Relaxed structures: P-3m1 Nd2O2Se(0001) on Pm-3m BaSnO3(100)

6 cells of Nd2O2Se(0001) on 5 of BaSnO3(100), with [11-20] along [010]; the film is strained by +3.3% and −0.6% in the plane and −1.1% along its normal. The learned potential PET-MAD placed the film on the substrate, for up to three pairs of terminations. DFT then relaxed up to 6 Å on each side of the interface, with the rest of the substrate held and the rest of the film rigid, and the same atoms of each slab alone.

The interface (25 Ba, 36 Nd, 111 O, 18 Se and 25 Sn atoms), relaxed in r2SCAN+rVV10:
215
Lattice="4.1233 0 0 0 20.6164 0 0 0 53.76" pbc="T T F"
O 2.059 2.06 6.828
O 2.059 6.183 6.828
O 2.059 10.307 6.828
O 2.059 14.43 6.828
O 2.059 18.553 6.828
Ba 0.001 -0.001 6.953
Ba 0.001 4.122 6.953
Ba 0.001 8.245 6.953
Ba 0.001 12.369 6.953
Ba 0.001 16.492 6.953
O 2.062 -0.002 8.889
O 0 2.06 8.889
Sn 2.061 2.059 8.867
O 2.062 4.122 8.889
O 0 6.183 8.889
Sn 2.061 6.183 8.867
O 2.062 8.245 8.889
O 0 10.307 8.889
Sn 2.061 10.306 8.867
O 2.062 12.368 8.889
O 0 14.43 8.889
Sn 2.061 14.429 8.867
O 2.062 16.491 8.889
O 0 18.553 8.889
Sn 2.061 18.552 8.867
O 2.061 2.062 10.938
O 2.061 6.185 10.938
O 2.061 10.309 10.938
O 2.061 14.432 10.938
O 2.061 18.555 10.938
Ba 4.121 4.12 10.967
Ba 4.121 8.244 10.967
Ba 4.121 12.367 10.967
Ba 4.121 16.49 10.967
Ba 4.121 20.614 10.967
O 2.062 0 13.002
O 0 2.062 13.002
Sn 2.062 2.062 13.002
O 2.062 4.123 13.002
O 0 6.185 13.002
Sn 2.062 6.185 13.002
O 2.062 8.246 13.002
O 0 10.308 13.002
Sn 2.062 10.308 13.002
O 2.062 12.37 13.002
O 0 14.431 13.002
Sn 2.062 14.431 13.002
O 2.062 16.493 13.002
O 0 18.555 13.002
Sn 2.062 18.555 13.002
Ba 0 0 15.063
O 2.062 2.062 15.063
Ba 0 4.123 15.063
O 2.062 6.185 15.063
Ba 0 8.246 15.063
O 2.062 10.308 15.063
Ba 0 12.37 15.063
O 2.062 14.431 15.063
Ba 0 16.493 15.063
O 2.062 18.555 15.063
O 2.062 0 17.125
O 0 2.062 17.125
Sn 2.062 2.062 17.125
O 2.062 4.123 17.125
O 0 6.185 17.125
Sn 2.062 6.185 17.125
O 2.062 8.246 17.125
O 0 10.308 17.125
Sn 2.062 10.308 17.125
O 2.062 12.37 17.125
O 0 14.431 17.125
Sn 2.062 14.431 17.125
O 2.062 16.493 17.125
O 0 18.555 17.125
Sn 2.062 18.555 17.125
Ba 0 0 19.186
O 2.062 2.062 19.186
Ba 0 4.123 19.186
O 2.062 6.185 19.186
Ba 0 8.246 19.186
O 2.062 10.308 19.186
Ba 0 12.37 19.186
O 2.062 14.431 19.186
Ba 0 16.493 19.186
O 2.062 18.555 19.186
O 0.011 2.032 21.225
Sn 2.073 2.039 21.221
O 0.021 6.191 21.226
Sn 2.083 6.212 21.244
O 2.08 8.273 21.234
Sn 2.013 14.437 21.243
O 4.071 14.443 21.243
Sn 2.062 18.556 21.24
O 2.065 20.59 21.18
O 2.076 4.114 21.253
O 0.021 10.331 21.307
Sn 2.082 10.311 21.28
O 2.05 12.375 21.288
O 2.036 16.508 21.253
O 0.002 18.548 21.281
O 2.083 1.801 23.244
Ba 0.023 4.121 23.216
O 2.108 6.292 23.282
O 1.881 14.525 23.287
Ba 4.039 16.535 23.316
O 2.103 18.623 23.334
Ba 0.032 20.586 23.3
Ba 0.079 8.263 23.448
O 2.147 10.319 23.39
Ba 4.085 12.373 23.373
O 2.071 4.046 24.959
Sn 2.093 2.03 25.253
O 0.026 2.196 25.31
Sn 2.122 6.11 25.321
Sn 1.738 14.528 25.314
O 0.066 5.85 25.415
O 2.231 8.195 25.445
O 2.052 12.482 25.367
O 3.803 14.482 25.422
O 1.87 16.543 25.448
Sn 2.156 18.585 25.395
Sn 2.214 10.348 25.462
O 0.083 18.469 25.46
O 0.165 10.337 25.588
O 2.147 0 25.651
Nd 0.142 3.925 27.115
O 2.052 2.294 27.239
O 2.183 5.272 27.214
O 1.351 14.551 27.366
O 2.342 18.4 27.431
O 2.455 10.907 27.458
Nd 3.208 13.322 27.688
Nd 0.491 17.051 27.701
O 0.446 7.962 27.927
Nd 2.434 0.151 28.158
Nd 0.409 10.096 28.244
Nd 2.513 7.074 28.498
Se 0.445 19.488 29.84
Se 2.699 16.03 29.904
Se 0.663 12.572 30.033
Se 2.704 2.277 30.131
Se 0.481 5.607 30.118
Se 2.554 9.265 30.311
Nd 0.566 14.898 32.037
Nd 0.571 1.201 32.058
Nd 2.606 4.554 32.08
Nd 0.541 7.998 32.13
Nd 2.64 11.483 32.123
Nd 2.619 18.339 32.081
O 2.622 0.03 32.679
O 0.56 3.466 32.679
O 2.622 6.902 32.679
O 0.56 10.338 32.679
O 2.622 13.774 32.679
O 0.56 17.21 32.679
O 0.557 1.134 34.434
O 2.618 4.57 34.434
O 0.557 8.006 34.434
O 2.618 11.442 34.434
O 0.557 14.878 34.434
O 2.618 18.314 34.434
Nd 2.621 0.012 35.025
Nd 0.559 3.448 35.025
Nd 2.621 6.884 35.025
Nd 0.559 10.32 35.025
Nd 2.621 13.756 35.025
Nd 0.559 17.192 35.025
Se 2.621 2.3 37.029
Se 0.559 5.736 37.029
Se 2.621 9.172 37.029
Se 0.559 12.608 37.029
Se 2.621 16.044 37.029
Se 0.559 19.48 37.029
Nd 0.56 1.152 39.032
Nd 2.621 4.588 39.032
Nd 0.56 8.024 39.032
Nd 2.621 11.46 39.032
Nd 0.56 14.896 39.032
Nd 2.621 18.332 39.032
O 2.622 0.03 39.623
O 0.56 3.466 39.623
O 2.622 6.902 39.623
O 0.56 10.338 39.623
O 2.622 13.774 39.623
O 0.56 17.21 39.623
O 0.557 1.134 41.379
O 2.618 4.57 41.379
O 0.557 8.006 41.379
O 2.618 11.442 41.379
O 0.557 14.878 41.379
O 2.618 18.314 41.379
Nd 2.621 0.012 41.969
Nd 0.559 3.448 41.969
Nd 2.621 6.884 41.969
Nd 0.559 10.32 41.969
Nd 2.621 13.756 41.969
Nd 0.559 17.192 41.969
Se 2.621 2.313 44.057
Se 0.559 5.749 44.057
Se 2.621 9.185 44.057
Se 0.559 12.621 44.057
Se 2.621 16.058 44.057
Se 0.559 19.494 44.057
Nd 0.56 1.177 46.145
Nd 2.621 4.613 46.145
Nd 0.56 8.049 46.145
Nd 2.621 11.485 46.145
Nd 0.56 14.921 46.145
Nd 2.621 18.357 46.145
O 2.624 0.032 46.7
O 0.562 3.468 46.7
O 2.624 6.904 46.7
O 0.562 10.34 46.7
O 2.624 13.776 46.7
O 0.562 17.212 46.7

The strained slab of P-3m1 Nd2O2Se(0001) alone (36 Nd, 36 O and 18 Se atoms), relaxed in r2SCAN+rVV10:
90
Lattice="4.1233 0 0 0 20.6164 0 0 0 33.6" pbc="T T F"
O 0.568 1.172 7.302
O 2.629 4.608 7.302
O 0.568 8.044 7.302
O 2.629 11.48 7.302
O 0.568 14.916 7.302
O 2.63 18.352 7.302
Nd 2.63 0.029 7.86
Nd 0.568 3.465 7.86
Nd 2.629 6.901 7.86
Nd 0.568 10.337 7.86
Nd 2.629 13.774 7.86
Nd 0.567 17.21 7.86
Se 2.63 2.329 9.874
Se 0.568 5.765 9.874
Se 2.63 9.201 9.874
Se 0.568 12.637 9.874
Se 2.63 16.073 9.874
Se 0.568 19.509 9.874
Nd 0.568 1.191 11.881
Nd 2.63 4.627 11.881
Nd 0.568 8.063 11.881
Nd 2.63 11.499 11.881
Nd 0.568 14.935 11.881
Nd 2.63 18.371 11.881
O 2.631 0.068 12.474
O 0.569 3.504 12.474
O 2.631 6.94 12.474
O 0.569 10.376 12.474
O 2.631 13.812 12.474
O 0.569 17.248 12.474
O 0.566 1.171 14.23
O 2.627 4.607 14.23
O 0.566 8.044 14.23
O 2.627 11.48 14.23
O 0.566 14.916 14.23
O 2.627 18.352 14.23
Nd 2.629 0.049 14.82
Nd 0.568 3.485 14.82
Nd 2.629 6.921 14.82
Nd 0.568 10.357 14.82
Nd 2.629 13.794 14.82
Nd 0.568 17.23 14.82
Se 2.629 2.337 16.824
Se 0.568 5.774 16.824
Se 2.629 9.21 16.824
Se 0.568 12.646 16.824
Se 2.629 16.082 16.824
Se 0.568 19.518 16.824
Nd 0.569 1.19 18.827
Nd 2.63 4.626 18.827
Nd 0.569 8.062 18.827
Nd 2.63 11.498 18.827
Nd 0.569 14.934 18.827
Nd 2.63 18.37 18.827
O 2.631 0.068 19.419
O 0.569 3.504 19.419
O 2.631 6.94 19.419
O 0.569 10.376 19.419
O 2.631 13.812 19.419
O 0.569 17.248 19.419
O 0.566 1.171 21.174
O 2.627 4.607 21.174
O 0.566 8.044 21.174
O 2.627 11.48 21.174
O 0.566 14.916 21.174
O 2.627 18.352 21.174
Nd 2.629 0.049 21.764
Nd 0.568 3.485 21.764
Nd 2.629 6.921 21.764
Nd 0.568 10.357 21.764
Nd 2.629 13.794 21.764
Nd 0.568 17.23 21.764
Se 2.63 2.351 23.852
Se 0.568 5.787 23.852
Se 2.63 9.223 23.852
Se 0.568 12.659 23.852
Se 2.63 16.095 23.852
Se 0.568 19.531 23.852
Nd 0.569 1.215 25.94
Nd 2.63 4.651 25.94
Nd 0.569 8.087 25.94
Nd 2.63 11.523 25.94
Nd 0.569 14.959 25.94
Nd 2.63 18.395 25.94
O 2.633 0.07 26.495
O 0.571 3.506 26.495
O 2.633 6.942 26.495
O 0.571 10.378 26.495
O 2.633 13.814 26.495
O 0.571 17.25 26.495

The interface (25 Ba, 36 Nd, 111 O, 18 Se and 25 Sn atoms), relaxed in r2SCAN+rVV10:
215
Lattice="4.1233 0 0 0 20.6164 0 0 0 53.76" pbc="T T F"
O 2.064 -0.002 6.752
Sn 2.06 2.06 6.77
O 4.122 2.059 6.752
O 2.064 4.122 6.752
Sn 2.06 6.184 6.77
O 4.122 6.182 6.752
O 2.064 8.245 6.752
Sn 2.06 10.307 6.77
O 4.122 10.306 6.752
O 2.064 12.368 6.752
Sn 2.06 14.43 6.77
O 4.122 14.429 6.752
O 2.064 16.491 6.752
Sn 2.06 18.553 6.77
O 4.122 18.552 6.752
Ba 4.122 4.12 8.743
Ba 4.122 8.243 8.743
Ba 4.122 12.366 8.743
Ba 4.122 16.49 8.743
Ba 4.122 20.613 8.743
O 2.062 2.061 8.796
O 2.062 6.184 8.796
O 2.062 10.307 8.796
O 2.062 14.43 8.796
O 2.062 18.554 8.796
O 2.064 -0.002 10.853
O 0.001 2.061 10.853
Sn 2.062 2.06 10.858
O 2.064 4.122 10.853
O 0.001 6.184 10.853
Sn 2.062 6.183 10.858
O 2.064 8.245 10.853
O 0.001 10.308 10.853
Sn 2.062 10.306 10.858
O 2.064 12.368 10.853
O 0.001 14.431 10.853
Sn 2.062 14.43 10.858
O 2.064 16.491 10.853
O 0.001 18.554 10.853
Sn 2.062 18.553 10.858
Ba 0 0 12.913
O 2.062 2.062 12.913
Ba 0 4.123 12.913
O 2.062 6.185 12.913
Ba 0 8.246 12.913
O 2.062 10.308 12.913
Ba 0 12.37 12.913
O 2.062 14.431 12.913
Ba 0 16.493 12.913
O 2.062 18.555 12.913
O 2.062 0 14.975
O 0 2.062 14.975
Sn 2.062 2.062 14.975
O 2.062 4.123 14.975
O 0 6.185 14.975
Sn 2.062 6.185 14.975
O 2.062 8.246 14.975
O 0 10.308 14.975
Sn 2.062 10.308 14.975
O 2.062 12.37 14.975
O 0 14.431 14.975
Sn 2.062 14.431 14.975
O 2.062 16.493 14.975
O 0 18.555 14.975
Sn 2.062 18.555 14.975
Ba 0 0 17.036
O 2.062 2.062 17.036
Ba 0 4.123 17.036
O 2.062 6.185 17.036
Ba 0 8.246 17.036
O 2.062 10.308 17.036
Ba 0 12.37 17.036
O 2.062 14.431 17.036
Ba 0 16.493 17.036
O 2.062 18.555 17.036
O 2.062 0 19.098
O 0 2.062 19.098
Sn 2.062 2.062 19.098
O 2.062 4.123 19.098
O 0 6.185 19.098
Sn 2.062 6.185 19.098
O 2.062 8.246 19.098
O 0 10.308 19.098
Sn 2.062 10.308 19.098
O 2.062 12.37 19.098
O 0 14.431 19.098
Sn 2.062 14.431 19.098
O 2.062 16.493 19.098
O 0 18.555 19.098
Sn 2.062 18.555 19.098
Ba 4.114 4.119 21.138
O 2.061 6.208 21.149
Ba 0.008 8.257 21.132
Ba 4.122 12.366 21.117
Ba 0.004 16.505 21.129
Ba 0.004 20.602 21.148
O 2.043 2.035 21.152
O 2.078 10.309 21.164
O 2.044 14.436 21.15
O 2.086 18.551 21.177
O 4.09 2.052 23.142
O 2.058 12.371 23.141
Sn 2.036 2.058 23.217
O 2.049 4.132 23.182
Sn 2.059 6.195 23.211
O 4.122 6.195 23.159
O 2.074 8.286 23.212
O 0.031 10.306 23.23
Sn 2.038 14.426 23.216
O 4.093 14.442 23.164
O 2.079 16.482 23.184
O 0.046 18.554 23.245
Sn 2.088 10.328 23.257
Sn 2.101 18.533 23.284
O 2.061 20.577 23.261
Ba 0.116 4.153 25.133
Ba 3.999 8.224 25.104
Ba 0.073 12.399 25.055
Ba 4.107 16.425 25.088
Ba 4.066 0.043 25.151
O 1.937 2.056 25.23
O 2.058 6.234 25.238
O 1.92 14.388 25.289
O 2.198 10.428 25.376
O 2.272 18.411 25.39
O 0.74 12.164 27.566
O 3.196 15.823 27.56
O 0.63 19.355 27.607
O 3.062 8.484 27.655
O 0.814 5.109 27.793
O 3.111 1.912 27.875
Nd 2.731 10.883 27.948
Nd 2.747 18.133 27.949
Nd 1.158 14.536 28.072
Nd 1.016 7.414 28.331
Nd 0.973 0.855 28.45
Nd 2.914 4.11 28.47
Se 2.994 13.311 30.119
Se 0.943 16.811 30.143
Se 0.9 9.859 30.152
Se 2.998 6.442 30.325
Se 2.973 20.197 30.286
Se 0.906 3.052 30.404
Nd 2.979 8.782 32.245
Nd 0.925 12.213 32.21
Nd 2.983 15.64 32.195
Nd 0.922 19.042 32.242
Nd 2.979 1.865 32.289
Nd 0.925 5.329 32.299
O 0.922 0.764 32.84
O 2.984 4.2 32.84
O 0.922 7.636 32.84
O 2.984 11.072 32.84
O 0.922 14.508 32.84
O 2.984 17.944 32.84
O 2.98 1.868 34.596
O 0.919 5.304 34.596
O 2.98 8.74 34.596
O 0.919 12.176 34.596
O 2.98 15.612 34.596
O 0.919 19.048 34.596
Nd 0.921 0.746 35.186
Nd 2.982 4.181 35.186
Nd 0.921 7.618 35.186
Nd 2.982 11.054 35.186
Nd 0.921 14.49 35.186
Nd 2.982 17.926 35.186
Se 0.921 3.034 37.19
Se 2.982 6.47 37.19
Se 0.921 9.906 37.19
Se 2.982 13.342 37.19
Se 0.921 16.778 37.19
Se 2.982 20.214 37.19
Nd 2.983 1.886 39.193
Nd 0.922 5.322 39.193
Nd 2.983 8.758 39.193
Nd 0.922 12.194 39.193
Nd 2.983 15.63 39.193
Nd 0.922 19.066 39.193
O 0.922 0.764 39.784
O 2.984 4.2 39.784
O 0.922 7.636 39.784
O 2.984 11.072 39.784
O 0.922 14.508 39.784
O 2.984 17.944 39.784
O 2.98 1.868 41.54
O 0.919 5.304 41.54
O 2.98 8.74 41.54
O 0.919 12.176 41.54
O 2.98 15.612 41.54
O 0.919 19.048 41.54
Nd 0.921 0.746 42.13
Nd 2.982 4.181 42.13
Nd 0.921 7.618 42.13
Nd 2.982 11.054 42.13
Nd 0.921 14.49 42.13
Nd 2.982 17.926 42.13
Se 0.921 3.047 44.218
Se 2.983 6.483 44.218
Se 0.921 9.919 44.218
Se 2.983 13.355 44.218
Se 0.921 16.791 44.218
Se 2.983 20.227 44.218
Nd 2.983 1.911 46.306
Nd 0.922 5.347 46.306
Nd 2.983 8.783 46.306
Nd 0.922 12.219 46.306
Nd 2.983 15.655 46.306
Nd 0.922 19.091 46.306
O 0.924 0.766 46.861
O 2.986 4.202 46.861
O 0.924 7.638 46.861
O 2.986 11.074 46.861
O 0.924 14.51 46.861
O 2.986 17.946 46.861
